Relaxed point defects in MnAl5Co6 (Cmmm)

Each is one defect in a periodic cell, named by the atoms that it adds and removes. Nearby atoms may have rearranged, and its site needn't be the most stable one. Unless it was free, the lattice is the bulk crystal's, which may come from another functional.

One Mn vacancy (Al30Co36Mn5, net moment 0.1 μB), relaxed in r2SCAN:
71
Lattice="6.0551 6.062 0 -6.0551 6.062 0 0 12.124 11.2082" pbc="T T T"
Al -4.028 4.038 0.002
Al 4.028 4.038 0.002
Mn -2.017 6.068 0
Mn 2.017 6.068 0
Co 0 1.978 1.409
Co -2.009 4.026 1.383
Co 2.009 4.026 1.383
Co -4.063 6.063 1.386
Co 0 6.059 1.409
Co 4.063 6.063 1.386
Co -2.024 8.088 1.393
Co 2.024 8.088 1.393
Co 0 10.141 1.366
Al 0 4.031 2.795
Al -2.023 6.06 2.789
Al 2.023 6.06 2.789
Al -4.032 8.086 2.801
Al 0 8.099 2.786
Al 4.032 8.086 2.801
Al -2.017 10.098 2.795
Al 2.017 10.098 2.795
Al 0 12.114 2.824
Co 0 6.064 4.182
Co -2.015 8.088 4.196
Co 2.015 8.088 4.196
Co -4.038 10.099 4.195
Co 0 10.094 4.201
Co 4.038 10.099 4.195
Co -2.022 12.124 4.183
Co 2.022 12.124 4.183
Co 0 14.15 4.194
Al 0 8.061 5.609
Al -2.022 10.126 5.607
Al 2.022 10.126 5.607
Mn -4.038 12.123 5.608
Mn 0 12.125 5.603
Mn 4.038 12.123 5.608
Al -2.025 14.127 5.599
Al 2.025 14.127 5.599
Al 0 16.192 5.6
Co 0 10.105 7.006
Co -2.008 12.136 7.036
Co 2.008 12.136 7.036
Co -4.033 14.151 7.01
Co 0 14.155 6.957
Co 4.033 14.151 7.01
Co -2.009 16.155 7.022
Co 2.009 16.155 7.022
Co 0 18.181 7.028
Al 0 12.17 8.423
Al -1.98 14.153 8.419
Al 1.98 14.153 8.419
Al 0 16.113 8.43
Al -4.046 16.158 8.399
Al 4.046 16.158 8.399
Al -2.026 18.193 8.404
Al 2.026 18.193 8.404
Al 0 20.221 8.415
Co -2.039 16.184 9.803
Co 2.039 16.184 9.803
Co -4.06 18.167 9.827
Co 0 18.167 9.785
Co 4.06 18.167 9.827
Co -2.043 20.212 9.801
Co 2.043 20.212 9.801
Co 0 22.254 9.824
Co 0 12.185 11.179
Al -1.984 14.137 11.181
Al 1.984 14.137 11.181
Al 0 16.168 11.193
Al 0 20.184 11.196

One Co vacancy (Al30Co35Mn6, net moment 0.4 μB), relaxed in r2SCAN:
71
Lattice="6.0551 6.062 0 -6.0551 6.062 0 0 12.124 11.2082" pbc="T T T"
Mn 0 0.055 0.039
Al 0 4.034 0.008
Al -4.072 8.061 0.019
Al 0 8.062 0.01
Al 4.072 8.061 0.019
Co -2.037 4.053 1.399
Co 2.037 4.053 1.399
Co -4.012 6.043 1.416
Co 0 6.038 1.416
Co 4.012 6.043 1.416
Co -2.043 8.086 1.404
Co 2.043 8.086 1.404
Co 0 10.108 1.411
Al 0 3.992 2.779
Al -2.013 6.065 2.81
Al 2.013 6.065 2.81
Al -4.08 8.083 2.781
Al 0 8.085 2.797
Al 4.08 8.083 2.781
Al -2.013 10.094 2.808
Al 2.013 10.094 2.808
Al 0 12.163 2.774
Co 0 6.054 4.184
Co -2.024 8.088 4.198
Co 2.024 8.088 4.198
Co -4.047 10.087 4.185
Co 0 10.102 4.2
Co 4.047 10.087 4.185
Co -2.01 12.131 4.174
Co 2.01 12.131 4.174
Co 0 14.15 4.242
Al 0 8.063 5.597
Al -2.02 10.126 5.598
Al 2.02 10.126 5.598
Mn -4.035 12.122 5.599
Mn 0 12.127 5.604
Mn 4.035 12.122 5.599
Al -2.021 14.123 5.605
Al 2.021 14.123 5.605
Al 0 16.186 5.604
Co 0 10.095 7.005
Co -2.022 12.124 7.02
Co 2.022 12.124 7.02
Co -4.04 14.151 7.005
Co 0 14.153 7.009
Co 4.04 14.151 7.005
Co -2.019 16.16 7.005
Co 2.019 16.16 7.005
Co 0 18.189 7.018
Al 0 12.118 8.398
Al -2.025 14.149 8.402
Al 2.025 14.149 8.402
Al -4.037 16.162 8.409
Al 0 16.165 8.402
Al 4.037 16.162 8.409
Al -2.019 18.185 8.41
Al 2.019 18.185 8.41
Al 0 20.218 8.414
Co 0 14.145 9.771
Co -2.01 16.148 9.822
Co 2.01 16.148 9.822
Co -4.042 18.196 9.802
Co 0 18.184 9.794
Co 4.042 18.196 9.802
Co -2.022 20.214 9.812
Co 2.022 20.214 9.812
Co 0 22.237 9.816
Al -4.045 16.181 11.206
Al 4.045 16.181 11.206
Mn -2.014 18.19 11.203
Mn 2.014 18.19 11.203

One Al vacancy (Al29Co36Mn6, net moment 4.6 μB), relaxed in r2SCAN:
71
Lattice="6.0551 6.062 0 -6.0551 6.062 0 0 12.124 11.2082" pbc="T T T"
Mn -0.005 0.009 0
Co -0.048 4.028 0.028
Al -4.006 4.068 0.024
Al 4.042 4.067 0.013
Mn -2.024 6.011 0.04
Al -4.022 8.059 0.004
Al -0.007 8.068 0
Al 4.036 8.105 0.023
Co 0.016 2.044 1.383
Co 1.983 4.046 1.388
Co 0.024 6.032 1.385
Co -4.067 6.082 1.426
Co 4.036 6.091 1.422
Co -2.015 8.082 1.415
Co 1.995 8.076 1.407
Co 0.023 10.1 1.41
Al -0.06 4.039 2.771
Al -2.025 6.03 2.78
Al 2.024 6.061 2.814
Al -4.03 8.096 2.812
Al -0.007 8.085 2.807
Al 4.03 8.13 2.791
Al -2.022 10.104 2.798
Al 2.062 10.105 2.784
Al -0.006 12.13 2.808
Co -0.011 6.052 4.175
Co -2.018 8.086 4.202
Co 2.024 8.102 4.189
Co -4.047 10.1 4.2
Co 0.004 10.099 4.198
Co 4.034 10.101 4.25
Co -2.018 12.133 4.188
Co 2.023 12.119 4.18
Co -0.012 14.166 4.191
Al 0.001 8.063 5.601
Al -2.019 10.125 5.6
Al 2.011 10.127 5.61
Mn -4.039 12.129 5.601
Mn 0.001 12.126 5.602
Mn 4.035 12.127 5.607
Al -2.021 14.125 5.609
Al 2.017 14.125 5.602
Al 0.002 16.189 5.607
Co -0.004 10.099 7.012
Co -2.019 12.122 7.023
Co 2.017 12.126 7.024
Co -4.039 14.154 7.011
Co 0.001 14.153 7.008
Co 4.038 14.155 7.01
Co -2.02 16.163 7.017
Co 2.021 16.162 7.009
Co 0.002 18.19 7.023
Al 0.001 12.127 8.415
Al -2.02 14.147 8.404
Al 2.023 14.15 8.411
Al -4.037 16.163 8.413
Al 0.008 16.163 8.397
Al 4.032 16.158 8.423
Al -2.018 18.195 8.409
Al 2.02 18.192 8.414
Al 0 20.21 8.418
Co -0.001 14.173 9.825
Co -1.974 16.165 9.802
Co 1.979 16.165 9.843
Co -4.036 18.179 9.806
Co 0.004 18.156 9.822
Co 4.038 18.194 9.799
Co -2.018 20.205 9.82
Co 2.026 20.23 9.826
Co 0.004 22.223 9.816
Mn 2.035 18.194 11.205
